Relaxed structures: Fd-3m C(110) on Fm-3m ZrO2(110)

6 cells of C(110) on 3 of ZrO2(110), with [1-11] along [1-1-2]; the film is strained by +0.9% and +0.9% in the plane and +0.0% along its normal. The learned potential PET-MAD placed the film on the substrate, for up to three pairs of terminations. DFT then relaxed up to 6 Å on each side of the interface, with the rest of the substrate held and the rest of the film rigid, and the same atoms of each slab alone.

The interface (C132H12O66Zr33), relaxed in r2SCAN+rVV10:
243
Lattice="3.5926 5.0807 0 -7.1852 5.0807 0 0 0 48" pbc="T T F"
O -5.389 3.863 7.173
O -1.797 3.863 7.173
O 1.796 3.863 7.173
O -5.389 6.308 7.173
O -1.796 6.308 7.173
O 1.797 6.308 7.173
Zr -3.592 5.079 7.437
Zr 0.001 5.079 7.437
Zr -3.592 10.16 7.437
Zr -1.795 2.539 8.827
Zr -5.387 7.62 8.827
Zr -1.795 7.62 8.827
O 0.001 1.272 9.01
O -3.591 3.796 9.009
O 0.002 3.796 9.009
O -3.592 6.353 9.01
O 0.001 6.353 9.01
O -3.591 8.877 9.009
O -1.796 1.271 10.803
O -5.389 3.819 10.803
O -1.796 3.819 10.803
O 1.797 3.819 10.803
O -5.388 6.352 10.803
O -1.796 6.352 10.803
Zr 0 0 10.877
Zr -3.593 5.081 10.877
Zr 0 5.081 10.877
O 0 1.27 12.592
Zr -1.796 2.54 12.592
Zr 1.796 2.54 12.592
O -3.593 3.81 12.592
O 0 3.81 12.592
O -3.593 6.351 12.592
O 0 6.351 12.592
Zr -1.796 7.621 12.592
O -3.593 8.891 12.592
Zr 0 0 14.388
O -1.796 1.27 14.388
O -5.389 3.811 14.388
O -1.796 3.811 14.388
O 1.796 3.81 14.388
Zr -3.593 5.081 14.388
Zr 0 5.081 14.388
O -5.389 6.351 14.388
O -1.796 6.351 14.388
O 0 1.27 16.185
Zr -1.796 2.54 16.185
Zr 1.796 2.54 16.185
O -3.593 3.81 16.185
O 0 3.81 16.185
O -3.593 6.351 16.185
O 0 6.351 16.185
Zr -1.796 7.621 16.185
O -3.593 8.891 16.185
Zr 0 0 17.981
O -1.796 1.27 17.981
O -5.389 3.811 17.981
O -1.796 3.811 17.981
O 1.796 3.81 17.981
Zr -3.593 5.081 17.981
Zr 0 5.081 17.981
O -5.389 6.351 17.981
O -1.796 6.351 17.981
O 0 1.27 19.777
Zr -1.796 2.54 19.777
Zr 1.796 2.54 19.777
O -3.593 3.81 19.777
O 0 3.81 19.777
O -3.593 6.351 19.777
O 0 6.351 19.777
Zr -1.796 7.621 19.777
O -3.593 8.891 19.777
Zr -3.634 5.12 21.535
O -5.414 6.28 21.497
O 1.817 6.297 21.537
O -1.887 3.777 21.576
Zr -7.127 5.08 21.588
Zr -0.007 5.061 21.599
O -1.805 6.289 21.561
O -1.698 8.816 21.572
O 1.811 3.78 21.653
O 0.031 6.423 23.235
O -3.65 6.502 23.233
O -0.032 1.38 23.271
Zr -1.81 2.484 23.3
Zr -1.799 7.481 23.33
Zr 1.751 2.62 23.463
O -0.191 3.905 23.467
O -3.267 9.026 23.499
O -3.602 3.849 23.803
O -5.447 6.29 24.931
O 1.883 3.921 24.992
O -1.822 6.171 24.951
Zr -0.101 0.172 25.11
O -1.803 1.402 25.071
Zr 0.12 5.181 25.227
Zr -3.707 5.32 25.212
O -5.465 4.183 26.106
O -0.934 3.603 26.165
C -2.892 4.49 27.331
C -1.658 8.621 27.305
C -1.339 4.201 27.364
C -0.174 0.78 27.48
C 1.013 5.094 27.508
C -0.447 5.45 27.497
C 0.789 1.875 27.635
C -3.8 3.338 27.572
C 1.979 6.125 27.646
C -5.001 6.707 27.577
C -2.645 7.508 27.55
C -4.026 7.77 27.585
C -1.97 2.08 28.622
C 0.415 2.897 28.62
C -1.063 3.308 28.64
C 1.337 4.112 28.629
C -4.646 5.715 28.649
C -4.373 8.794 28.627
C -3.441 9.99 28.642
C -5.551 4.494 28.676
C -3.17 5.345 28.655
C -0.781 6.254 28.681
C -2.263 6.598 28.66
C 0.119 7.506 28.68
C -0.163 0.711 29.919
C 0.729 1.98 29.927
C -1.361 4.122 29.92
C -2.862 4.526 29.925
C 1.036 4.961 29.921
C -0.463 5.389 29.935
C 1.936 6.222 29.925
C -4.965 6.63 29.93
C -2.579 7.476 29.934
C -4.064 7.9 29.927
C -1.667 8.74 29.928
C -3.758 3.268 29.952
C -1.964 1.987 31.183
C 0.431 2.834 31.183
C -1.066 3.258 31.183
C 1.329 4.104 31.183
C -5.557 4.528 31.183
C -3.162 5.375 31.183
C -4.659 5.798 31.183
C -0.767 6.221 31.183
C -2.264 6.645 31.183
C 0.131 7.492 31.183
C -4.359 8.762 31.183
C -3.461 10.032 31.183
C -0.168 0.717 32.441
C 0.73 1.987 32.441
C -3.761 3.258 32.441
C -1.366 4.104 32.441
C -2.863 4.528 32.441
C 1.03 4.951 32.441
C -0.467 5.375 32.441
C 1.928 6.221 32.441
C -4.958 6.645 32.441
C -2.563 7.492 32.441
C -4.06 7.915 32.441
C -1.665 8.762 32.441
C -1.964 1.987 33.7
C 0.431 2.834 33.7
C -1.066 3.258 33.7
C 1.329 4.104 33.7
C -5.557 4.528 33.7
C -3.162 5.375 33.7
C -4.659 5.798 33.7
C -0.767 6.221 33.7
C -2.264 6.645 33.7
C 0.131 7.492 33.7
C -4.359 8.762 33.7
C -3.461 10.032 33.7
C -0.168 0.717 34.958
C 0.73 1.987 34.958
C -3.761 3.258 34.958
C -1.366 4.104 34.958
C -2.863 4.528 34.958
C 1.03 4.951 34.958
C -0.467 5.375 34.958
C 1.928 6.221 34.958
C -4.958 6.645 34.958
C -2.563 7.492 34.958
C -4.06 7.915 34.958
C -1.665 8.762 34.958
C -1.964 1.987 36.216
C 0.431 2.834 36.216
C -1.066 3.258 36.216
C 1.329 4.104 36.216
C -5.557 4.528 36.216
C -3.162 5.375 36.216
C -4.659 5.798 36.216
C -0.767 6.221 36.216
C -2.264 6.645 36.216
C 0.131 7.492 36.216
C -4.359 8.762 36.216
C -3.461 10.032 36.216
C -0.169 0.717 37.468
C 0.73 1.988 37.468
C -3.761 3.258 37.468
C -1.366 4.105 37.468
C -2.863 4.528 37.468
C 1.029 4.951 37.468
C -0.468 5.375 37.468
C 1.927 6.222 37.468
C -4.959 6.645 37.468
C -2.564 7.492 37.468
C -4.061 7.915 37.468
C -1.665 8.762 37.468
C -1.966 1.991 38.723
C 0.429 2.838 38.723
C -1.066 3.254 38.723
C 1.329 4.101 38.723
C -5.559 4.531 38.723
C -3.164 5.378 38.723
C -4.658 5.795 38.723
C -0.769 6.225 38.723
C -2.263 6.641 38.723
C 0.132 7.488 38.723
C -4.361 8.765 38.723
C -3.461 10.029 38.723
C -0.176 0.737 39.947
C 0.737 1.967 39.946
C -3.768 3.277 39.947
C -1.373 4.124 39.947
C -2.856 4.508 39.946
C 1.022 4.971 39.947
C -0.461 5.354 39.946
C 1.934 6.201 39.946
C -4.966 6.665 39.947
C -2.571 7.511 39.947
C -4.053 7.895 39.946
C -1.658 8.741 39.946
H 0.025 0.175 40.861
H -1.856 1.684 40.861
H 0.539 2.53 40.861
H -3.567 2.716 40.861
H -1.172 3.562 40.861
H -5.449 4.224 40.861
H 1.223 4.409 40.861
H -3.054 5.071 40.861
H -0.659 5.918 40.861
H -4.765 6.103 40.861
H -2.37 6.95 40.861
H -4.252 8.458 40.861

The strained slab of Fd-3m C(110) alone (C132H12), relaxed in r2SCAN+rVV10:
144
Lattice="3.5926 5.0807 0 -7.1852 5.0807 0 0 0 26.88" pbc="T T F"
C -0.19 0.807 6.818
C 0.784 1.864 6.814
C -3.78 3.349 6.814
C -1.384 4.192 6.812
C -2.806 4.407 6.809
C 1.007 5.042 6.813
C -0.415 5.255 6.813
C 1.981 6.1 6.817
C -4.978 6.734 6.815
C -2.582 7.582 6.812
C -4.006 7.792 6.815
C -1.61 8.642 6.815
C -1.958 2.006 7.861
C 0.437 2.849 7.858
C -1.036 3.206 7.857
C 1.358 4.054 7.854
C -5.553 4.548 7.858
C -3.157 5.391 7.855
C -4.63 5.749 7.86
C -0.761 6.241 7.858
C -2.234 6.595 7.854
C 0.161 7.442 7.856
C -4.353 8.78 7.858
C -3.432 9.981 7.859
C -0.153 0.704 9.151
C 0.749 1.966 9.154
C -3.743 3.245 9.152
C -1.347 4.091 9.152
C -2.843 4.509 9.153
C 1.046 4.936 9.152
C -0.449 5.356 9.152
C 1.946 6.2 9.152
C -4.94 6.634 9.156
C -2.544 7.478 9.152
C -4.037 7.898 9.153
C -1.645 8.743 9.151
C -1.947 1.969 10.403
C 0.448 2.816 10.403
C -1.049 3.24 10.403
C 1.346 4.087 10.403
C -5.539 4.51 10.403
C -3.144 5.357 10.403
C -4.641 5.78 10.403
C -0.749 6.203 10.403
C -2.246 6.627 10.403
C 0.149 7.474 10.403
C -4.342 8.744 10.403
C -3.444 10.014 10.403
C -0.15 0.699 11.661
C 0.748 1.969 11.661
C -3.743 3.24 11.661
C -1.348 4.087 11.661
C -2.845 4.51 11.661
C 1.047 4.933 11.661
C -0.45 5.357 11.661
C 1.945 6.203 11.661
C -4.941 6.627 11.661
C -2.546 7.474 11.661
C -4.043 7.897 11.661
C -1.647 8.744 11.661
C -1.947 1.969 12.919
C 0.448 2.816 12.919
C -1.049 3.24 12.919
C 1.346 4.087 12.919
C -5.539 4.51 12.919
C -3.144 5.357 12.919
C -4.641 5.78 12.919
C -0.749 6.203 12.919
C -2.246 6.627 12.919
C 0.149 7.474 12.919
C -4.342 8.744 12.919
C -3.444 10.014 12.919
C -0.15 0.699 14.177
C 0.748 1.969 14.177
C -3.743 3.24 14.177
C -1.348 4.087 14.177
C -2.845 4.51 14.177
C 1.047 4.933 14.177
C -0.45 5.357 14.177
C 1.945 6.203 14.177
C -4.941 6.627 14.177
C -2.546 7.474 14.177
C -4.043 7.897 14.177
C -1.647 8.744 14.177
C -1.947 1.969 15.435
C 0.448 2.816 15.435
C -1.049 3.24 15.435
C 1.346 4.087 15.435
C -5.539 4.51 15.435
C -3.144 5.357 15.435
C -4.641 5.78 15.435
C -0.749 6.203 15.435
C -2.246 6.627 15.435
C 0.149 7.474 15.435
C -4.342 8.744 15.435
C -3.444 10.014 15.435
C -0.151 0.699 16.688
C 0.747 1.97 16.687
C -3.744 3.24 16.688
C -1.349 4.087 16.688
C -2.845 4.51 16.687
C 1.046 4.933 16.688
C -0.45 5.357 16.687
C 1.945 6.204 16.687
C -4.941 6.627 16.688
C -2.546 7.474 16.688
C -4.043 7.897 16.687
C -1.648 8.744 16.687
C -1.948 1.973 17.943
C 0.447 2.82 17.943
C -1.048 3.236 17.943
C 1.347 4.083 17.943
C -5.541 4.513 17.943
C -3.146 5.36 17.943
C -4.641 5.777 17.943
C -0.751 6.207 17.943
C -2.246 6.623 17.943
C 0.149 7.47 17.943
C -4.344 8.747 17.943
C -3.443 10.011 17.943
C -0.158 0.719 19.166
C 0.754 1.949 19.166
C -3.751 3.259 19.166
C -1.356 4.106 19.166
C -2.838 4.489 19.166
C 1.039 4.953 19.166
C -0.443 5.336 19.166
C 1.952 6.183 19.166
C -4.948 6.646 19.166
C -2.553 7.493 19.166
C -4.036 7.877 19.166
C -1.641 8.723 19.166
H 0.043 0.157 20.081
H -1.839 1.666 20.08
H 0.556 2.512 20.08
H -3.55 2.698 20.081
H -1.155 3.545 20.081
H -5.431 4.206 20.08
H 1.241 4.391 20.081
H -3.036 5.053 20.08
H -0.641 5.9 20.08
H -4.747 6.085 20.081
H -2.352 6.932 20.081
H -4.234 8.44 20.08
